Relaxed structures: C2/c ZnSiO3(100) on P312 SrGeTeO6(0001)

1 cell of ZnSiO3(100) on 2 of SrGeTeO6(0001), with [001] along [2-1-10]; the film is strained by −3.6% and −4.1% in the plane and +3.3% along its normal. The learned potential PET-MAD placed the film on the substrate, for up to three pairs of terminations. DFT then relaxed up to 6 Å on each side of the interface, with the rest of the substrate held and the rest of the film rigid, and the same atoms of each slab alone.

The interface (8 Ge, 96 O, 16 Si, 8 Sr, 8 Te and 16 Zn atoms), relaxed in r2SCAN+rVV10:
152
Lattice="-2.5336 4.3884 0 -7.6009 -4.3884 0 0 0 53.76" pbc="T T F"
Sr -10.077 -0.023 7.302
O -7.127 -0.027 8.427
O -6.67 -2.678 8.5
O -9.118 -1.751 8.457
O -4.068 -1.63 8.51
O -1.886 -0.025 8.531
O -4.064 1.725 8.47
Te -7.565 1.483 9.54
Ge -7.582 -1.424 9.592
Te -2.56 1.442 9.614
Ge -5.075 2.885 9.554
O -6.032 -1.638 10.637
O -8.235 0.005 10.644
O -8.542 -2.694 10.651
O -3.134 -0.051 10.672
O -5.984 1.631 10.655
O -3.509 2.743 10.676
Sr -7.599 -4.38 12.292
Sr -5.067 -0.01 12.29
O -6.648 -2.711 13.914
O -9.159 -1.664 13.914
O -4.092 -1.664 13.914
O -6.996 -0.013 13.914
O -1.929 -0.013 13.914
O -4.114 1.677 13.914
Te -5.067 -2.926 14.989
Ge -7.601 -1.463 14.989
Ge -2.534 -1.463 14.989
Te -2.534 1.463 14.989
O -8.554 -2.711 16.064
O -6.043 -1.664 16.064
O -8.206 -0.013 16.064
O -3.139 -0.013 16.064
O -6.02 1.677 16.064
O -3.509 2.724 16.064
Sr -5.067 0 17.688
Sr 0 0 17.688
O -6.648 -2.711 19.311
O -9.159 -1.664 19.311
O -4.092 -1.664 19.311
O -6.996 -0.013 19.311
O -1.929 -0.013 19.311
O -4.114 1.677 19.311
Te -5.067 -2.926 20.386
Ge -7.601 -1.463 20.386
Ge -2.534 -1.463 20.386
Te -2.534 1.463 20.386
O -8.554 -2.711 21.461
O -6.043 -1.664 21.461
O -8.206 -0.013 21.461
O -3.139 -0.013 21.461
O -6.02 1.677 21.461
O -3.509 2.724 21.461
Sr -10.11 0.003 23.084
Sr -5.098 0.006 23.085
O -4.066 -1.677 24.63
O -6.671 -2.648 24.686
O -7.064 -0.01 24.741
O -1.877 -0.027 24.682
O -4.058 1.627 24.708
O -9.189 -1.615 24.774
Ge -5.032 2.878 25.692
Te -5.098 -2.874 25.756
Ge -7.633 -1.436 25.839
Te -2.472 1.431 25.823
O -6.041 -1.578 26.826
O -3.045 -0.105 26.812
O -6.04 1.684 26.792
O -8.475 -2.763 26.853
O -8.288 0.079 26.915
O -3.571 2.625 26.918
Sr -4.854 0.068 28.334
Zn -6.833 -3.807 28.515
Zn -4.25 3.362 28.841
O -7.604 -2.463 29.579
O -2.803 0.38 29.613
O -2.49 3.545 29.605
O -5.231 1.953 29.702
O -5.177 -1.736 29.937
O -7.019 0.106 29.865
Si -6.74 -1.445 30.41
Si -6.581 1.597 30.457
Si -2.68 0.497 31.209
Si -2.557 3.488 31.232
O -1.576 -0.624 31.728
O -2.138 1.977 31.707
O -6.721 -1.395 32.024
O -9.249 0.163 32.019
O -4.048 0.249 32.037
O -6.583 1.579 32.066
Zn -7.517 -2.895 33.159
Zn -4.795 -1.308 33.181
Zn -7.564 0.008 33.201
Zn -4.831 1.58 33.164
O -5.803 -2.897 34.315
O -8.255 -1.546 34.33
O -3.099 -1.494 34.319
O -5.69 0.079 34.315
O -2.494 1.057 34.506
O -3.165 3.597 34.512
Si -2.133 -0.436 35.038
Si -2.055 2.534 35.042
Si -5.792 -2.889 35.937
Si -5.716 0.079 35.938
O -5.348 -1.413 36.474
O -7.218 0.434 36.466
O -7.173 -3.274 36.652
O -2.119 -0.468 36.661
O -4.705 1.093 36.657
O -2.038 2.49 36.665
Zn -7.944 -2.012 37.831
Zn -3.009 0.859 37.824
Zn -5.403 2.403 37.827
Zn -2.741 3.92 37.833
O -8.645 -0.703 39.002
O -3.639 -0.722 39.007
O -1.093 0.86 38.997
O -3.707 2.288 38.994
O -5.459 -2.585 39.187
O -6.13 -0.045 39.193
Si -5.02 -1.108 39.723
Si -7.632 0.31 39.72
Si -1.08 0.825 40.62
Si -3.689 2.246 40.618
O -2.582 1.18 41.148
O -3.246 3.722 41.155
O -7.67 -2.549 41.339
O -5.003 -1.152 41.347
O -7.617 0.278 41.343
O -5.071 1.86 41.333
Zn -5.989 -2.733 42.508
Zn -8.443 -1.25 42.528
Zn -5.794 0.302 42.483
Zn -3.286 -1.234 42.563
O -9.308 0.1 43.551
O -4.032 0.207 43.623
O -6.752 -1.263 43.694
O -6.647 1.677 43.717
O -3.723 2.879 43.721
O -1.59 1.175 43.773
Si -3.165 1.424 44.212
Si -0.572 -0.067 44.316
Si -6.763 -1.324 45.327
Si -6.7 1.642 45.352
O -5.718 -2.485 45.786
O -6.086 0.152 45.818
O -3.212 1.424 45.848
O -0.598 -0.07 45.894
O -8.113 -1.329 46.125
O -3.289 -1.701 46.168
Zn -4.19 -0.115 46.231
Zn -1.388 1.512 46.462

The strained slab of C2/c ZnSiO3(100) alone (48 O, 16 Si and 16 Zn atoms), relaxed in r2SCAN+rVV10:
80
Lattice="-2.5336 4.3884 0 -7.6009 -4.3884 0 0 0 30.72" pbc="T T F"
Zn -4.34 3.219 6.719
O -7.495 -2.345 7.034
Zn -9.112 0.464 7
O -5.204 1.668 7.056
O -2.593 0.408 7.293
O -2.516 3.316 7.331
O -5.061 -1.565 7.406
O -7.219 0.189 7.383
Si -6.611 -1.303 7.85
Si -6.548 1.664 7.872
Si -2.613 0.404 8.874
Si -2.554 3.301 8.967
O -1.593 -0.838 9.413
O -6.668 -1.339 9.482
O -6.55 1.61 9.502
O -1.991 1.849 9.455
O -9.283 0.131 9.552
O -4.006 0.239 9.648
Zn -7.501 -2.825 10.633
Zn -4.784 -1.316 10.701
Zn -7.52 0.034 10.719
Zn -4.86 1.598 10.678
O -5.794 -2.892 11.831
O -5.697 0.078 11.84
O -8.244 -1.521 11.853
O -3.106 -1.501 11.878
O -2.479 1.051 12.034
O -3.15 3.591 12.04
Si -2.118 -0.442 12.567
Si -2.04 2.528 12.57
Si -5.777 -2.895 13.465
Si -5.701 0.073 13.467
O -5.333 -1.419 14.002
O -7.203 0.428 13.995
O -7.158 -3.28 14.181
O -2.104 -0.474 14.19
O -4.69 1.087 14.186
O -2.023 2.484 14.194
Zn -7.928 -2.017 15.36
Zn -2.994 0.853 15.352
Zn -5.388 2.397 15.355
Zn -2.726 3.914 15.361
O -8.63 -0.709 16.531
O -3.624 -0.728 16.535
O -1.078 0.854 16.526
O -3.692 2.282 16.523
O -5.444 -2.591 16.716
O -6.114 -0.051 16.722
Si -7.617 0.304 17.248
Si -5.004 -1.114 17.252
Si -1.065 0.819 18.149
Si -3.674 2.24 18.147
O -2.567 1.174 18.676
O -3.231 3.716 18.684
O -7.654 -2.555 18.868
O -4.987 -1.158 18.875
O -7.602 0.272 18.872
O -5.056 1.855 18.862
Zn -5.974 -2.739 20.037
Zn -5.779 0.296 20.012
Zn -8.428 -1.256 20.056
Zn -3.271 -1.24 20.091
O -9.293 0.094 21.08
O -6.736 -1.268 21.223
O -4.016 0.201 21.152
O -6.632 1.671 21.245
O -3.708 2.873 21.249
O -1.575 1.169 21.302
Si -3.149 1.418 21.741
Si -0.557 -0.073 21.845
Si -6.747 -1.329 22.855
Si -6.685 1.636 22.881
O -5.703 -2.491 23.315
O -6.071 0.146 23.346
O -0.583 -0.076 23.423
O -3.197 1.418 23.376
O -3.274 -1.707 23.697
O -8.097 -1.335 23.654
Zn -4.174 -0.121 23.76
Zn -1.373 1.506 23.99
